Relaxed structures: BeCu2SiTe4

In BeCu2SiTe4, every Si atom was replaced by Ge or Sn. Each began in the structure of BeCu2SiTe4, and the atoms and the lattice relaxed within its symmetry.

BeCu2GeTe4 (I-42m), relaxed in PBEsol:
{"group": "I-42m", "cell": {"a": 5.835, "c": 11.793}, "sites": [["Be", "2a", 0, 0, 0], ["Cu", "4d", 0, 0.5, 0.25], ["Ge", "2b", 0, 0, 0.5], ["Te", "8i", 0.2345, 0.2345, 0.8718]]}

BeCu2GeTe4 (I-42m), relaxed in r2SCAN+rVV10:
{"group": "I-42m", "cell": {"a": 5.84, "c": 11.873}, "sites": [["Be", "2a", 0, 0, 0], ["Cu", "4d", 0, 0.5, 0.25], ["Ge", "2b", 0, 0, 0.5], ["Te", "8i", 0.2368, 0.2368, 0.8727]]}

BeCu2GeTe4 (I-42m), relaxed in HSE06:
{"group": "I-42m", "cell": {"a": 5.852, "c": 12.03}, "sites": [["Be", "2a", 0, 0, 0], ["Cu", "4d", 0, 0.5, 0.25], ["Ge", "2b", 0, 0, 0.5], ["Te", "8i", 0.2386, 0.2386, 0.8753]]}

BeCu2SnTe4 (I-42m), relaxed in r2SCAN+rVV10:
{"group": "I-42m", "cell": {"a": 5.955, "c": 12.004}, "sites": [["Be", "2a", 0, 0, 0], ["Cu", "4d", 0, 0.5, 0.25], ["Sn", "2b", 0, 0, 0.5], ["Te", "8i", 0.225, 0.225, 0.8686]]}

BeCu2GeTe4 (I-42m), held on the lattice of BeCu2SiTe4, relaxed in r2SCAN:
{"group": "I-42m", "cell": {"a": 5.81, "c": 11.899}, "sites": [["Be", "2a", 0, 0, 0], ["Cu", "4d", 0, 0.5, 0.25], ["Ge", "2b", 0, 0, 0.5], ["Te", "8i", 0.2365, 0.2365, 0.873]]}

BeCu2GeTe4 (I-42m), held on the lattice of BeCu2SiTe4, relaxed in PBEsol:
{"group": "I-42m", "cell": {"a": 5.773, "c": 11.765}, "sites": [["Be", "2a", 0, 0, 0], ["Cu", "4d", 0, 0.5, 0.25], ["Ge", "2b", 0, 0, 0.5], ["Te", "8i", 0.234, 0.234, 0.872]]}

BeCu2GeTe4 (I-42m), held on the lattice of BeCu2SiTe4, relaxed in r2SCAN+rVV10:
{"group": "I-42m", "cell": {"a": 5.784, "c": 11.841}, "sites": [["Be", "2a", 0, 0, 0], ["Cu", "4d", 0, 0.5, 0.25], ["Ge", "2b", 0, 0, 0.5], ["Te", "8i", 0.2364, 0.2364, 0.8729]]}

BeCu2GeTe4 (I-42m), held on the lattice of BeCu2SiTe4, relaxed in HSE06:
{"group": "I-42m", "cell": {"a": 5.797, "c": 12.003}, "sites": [["Be", "2a", 0, 0, 0], ["Cu", "4d", 0, 0.5, 0.25], ["Ge", "2b", 0, 0, 0.5], ["Te", "8i", 0.2379, 0.2379, 0.8753]]}
